Relaxed surfaces of Zn2SiO5 (Imm2)

Miller indices refer to the conventional cell with roughly a = 7.8 Å, b = 11.3 Å, c = 5.2 Å. A slab's termination, or an adsorbate's site, needn't be the most stable one. Unless it was free, the lattice is the bulk crystal's, which may come from another functional.

A (101) slab (30 O, 6 Si and 12 Zn atoms), relaxed in r2SCAN+rVV10 with the first 16 atoms held:
48
Lattice="7.2044 0 0 -1.3557 7.0757 0 0 0 24.9748" pbc="T T F"
O 5.648 0.595 11.19
O -0.478 5.659 11.19
Zn 2.224 0.01 11.321
Zn -0.408 2.186 11.321
O 2.267 2.742 11.947
O 1.344 1.626 12.017
O 5.725 3.449 12.317
O 2.31 6.272 12.317
Si 6.117 5.006 12.541
Si 3.765 6.95 12.541
O 4.741 5.735 13.018
O 2.589 3.132 13.306
Zn 4.485 2.745 13.661
Zn 1.852 4.921 13.661
O 5.085 0.913 13.785
O -0.061 5.165 13.785
O 2.722 0.802 7.003
O 0.276 2.824 7.003
Zn 3.924 2.149 7.386
O 3.258 3.941 7.439
Zn 1.372 4.258 7.386
O 4.18 5.057 7.596
O 5.475 1.378 8.085
O 0.323 5.637 8.085
Si 2.073 0.134 8.291
Si -0.259 2.061 8.291
O 0.673 0.814 8.801
O 4.379 5.297 9
Zn 4.998 0.017 9.437
Zn -0.924 4.912 9.437
O 3.08 0.242 9.581
O -0.342 3.071 9.581
O 4.915 3.522 15.414
O 2.534 5.49 15.414
Zn 4.985 0.017 15.523
Zn -0.921 4.899 15.523
O 0.476 0.576 16.109
O 5.423 6.561 16.16
O 3.929 1.324 16.474
O 0.561 4.108 16.474
Si 4.34 2.873 16.812
Si 2.005 4.803 16.812
O 2.942 3.56 17.268
Zn 2.627 0.434 17.522
O 0.792 0.958 17.521
Zn -0.068 2.662 17.522
O 5.405 2.97 17.99
O 1.9 5.867 17.99

A (110) slab (40 O, 8 Si and 16 Zn atoms), relaxed in r2SCAN+rVV10:
64
Lattice="5.0549 0 0 0 13.493 0 0 0 26.5544" pbc="T T F"
O 2.461 4.737 7.116
O 0.609 1.476 7.691
O 3.28 8.101 7.703
Zn 2.336 2.016 7.988
Zn 4.857 9.028 7.974
O 0.423 10.712 7.985
O 2.717 3.957 8.126
O 0.948 7.823 9.105
Si 2.571 7.929 9.122
O 3.467 1.098 9.186
Si 0.04 1.178 9.164
Zn 0.028 11.54 9.593
Zn 2.464 4.907 9.932
O 0.667 13.369 9.898
O 3.166 6.643 9.958
O 0.569 2.43 10.104
O 3.092 9.179 10.062
O 3.255 11.754 10.324
O 0.588 5.016 10.36
Zn 2.497 0 10.547
Zn 5.027 6.871 10.486
Si 0.003 3.649 11.011
Si 2.592 10.423 10.975
O 3.437 3.675 11.065
O 0.979 10.539 11.06
O 2.712 0.852 12.336
O 0.217 7.666 12.296
Zn 2.471 2.784 12.533
O 0.624 3.43 12.493
Zn 0.023 9.644 12.497
O 3.204 10.172 12.46
O 4.411 7.008 13.239
O 1.884 0.175 13.315
Zn 4.999 4.399 14.022
O 3.151 3.754 14.061
O 0.677 10.504 14.094
Zn 2.551 11.033 14.058
O 0.185 6.332 14.219
O 2.745 13.011 14.258
O 0.909 3.508 15.489
Si 2.531 3.535 15.543
O 3.507 10.138 15.495
Si 0.065 10.254 15.58
Zn 5.025 7.184 16.007
Zn 2.5 0.312 16.068
O 3.115 2.168 16.195
O 0.727 8.923 16.23
O 3.096 4.754 16.45
O 0.565 11.498 16.493
O 0.638 0.541 16.596
Zn 4.991 2.277 16.622
O 3.194 7.308 16.656
Zn 2.556 9.137 16.961
Si 2.568 6.006 17.39
O 0.939 6.086 17.369
Si 0.043 12.748 17.432
O 3.475 12.854 17.449
O 0.189 3.226 18.428
Zn 4.863 5.168 18.566
O 2.95 9.965 18.569
Zn 2.33 11.649 18.58
O 3.136 5.708 18.863
O 0.753 12.576 18.851
O 4.989 2.446 19.439

A (010) slab (20 O, 4 Si and 8 Zn atoms), relaxed in r2SCAN+rVV10:
32
Lattice="5.0549 0 0 0 7.6629 0 0 0 23.9235" pbc="T T F"
O 3.136 1.376 6.939
O 3.136 6.287 6.939
Si 2.547 0 7.525
O 0.907 0 7.587
Zn 4.801 1.56 7.722
Zn 4.801 6.103 7.722
O 3.154 0 9.113
O 0.294 2.668 9.216
O 0.294 4.995 9.216
O 4.488 3.831 9.325
Si 2.656 0 10.651
O 1.036 0 10.778
Zn 0.093 1.708 10.941
Zn 0.093 5.955 10.941
O 3.275 1.329 11.356
O 3.275 6.334 11.356
O 0.747 2.502 12.568
O 0.747 5.161 12.568
Zn 2.621 2.123 12.982
Zn 2.621 5.539 12.982
O 3.564 3.831 13.146
Si 0.128 3.831 13.272
O 1.961 0 14.599
O 2.821 1.164 14.707
O 2.821 6.499 14.707
O 0.626 3.831 14.81
Zn 2.274 2.271 16.202
Zn 2.274 5.392 16.202
O 3.434 3.831 16.337
Si 0.02 3.831 16.399
O 0.609 2.456 16.984
O 0.609 5.207 16.984

A (211) slab (40 O, 8 Si and 16 Zn atoms), relaxed in r2SCAN+rVV10 with the first 27 atoms held:
64
Lattice="7.2044 0 0 -0.4176 10.1406 0 0 0 26.102" pbc="T T F"
O 2.171 8.509 10.788
Si 5.699 6.487 10.872
Zn 4.067 9.009 10.949
O 1.893 5.242 11.194
Zn 5.023 2.109 11.532
O 4.323 6.022 11.609
Si 3.348 4.72 11.68
O 6.775 2.909 11.932
Zn 1.435 7.03 11.854
O 6.726 6.86 12.069
O 0.493 1.864 12.333
O 4.535 9.037 12.858
O 3.952 1.375 12.964
O 3.311 4.293 13.244
Zn 5.882 7.794 13.571
O 0.816 2.075 13.732
O 2.102 7.208 13.695
Si 4.344 0.053 13.816
Zn 2.711 2.575 13.893
O 0.119 8.949 14.138
Zn 3.249 5.816 14.477
Si 1.574 8.426 14.625
O 2.55 9.729 14.553
Zn 0.079 0.596 14.799
O 5.001 6.615 14.876
O 5.37 0.426 15.013
O 5.924 5.571 15.277
O 0.842 1.591 7.011
O -0.126 4.184 7.182
Zn 2.091 0.623 7.945
Si 0.257 2.788 7.886
O 5.183 9.912 7.87
Zn 5.622 4.819 8.089
O 3.843 4.99 8.154
O 3.646 1.572 8.314
Si 5.114 1.017 8.732
O 6.066 2.345 8.684
Zn 6.347 8.852 8.808
O 1.022 9.171 8.844
Zn 3.16 3.433 8.882
O 1.28 3.069 9.159
O 1.917 8.182 9.395
O 6.34 5.353 9.92
O 5.331 7.821 10.031
O 5.088 0.591 10.328
Zn 0.46 4.078 10.574
O 3.852 3.473 10.797
O 3.37 2.712 15.82
O 2.244 5.081 15.995
O 1.448 8.051 16.239
O 1.116 1.013 16.268
Zn 4.667 1.427 16.513
Zn 0.889 6.259 16.489
O 6.267 5.751 16.711
Si 2.729 3.778 16.898
O 6.199 2.283 17.404
Zn 5.588 4.08 17.478
Zn 1.368 9.658 17.451
O 3.362 10.062 17.509
Si 0.569 1.797 17.597
O 1.37 3.24 17.646
O 4.19 9.061 17.672
O 3.828 4.188 17.975
O 0.899 0.687 18.709
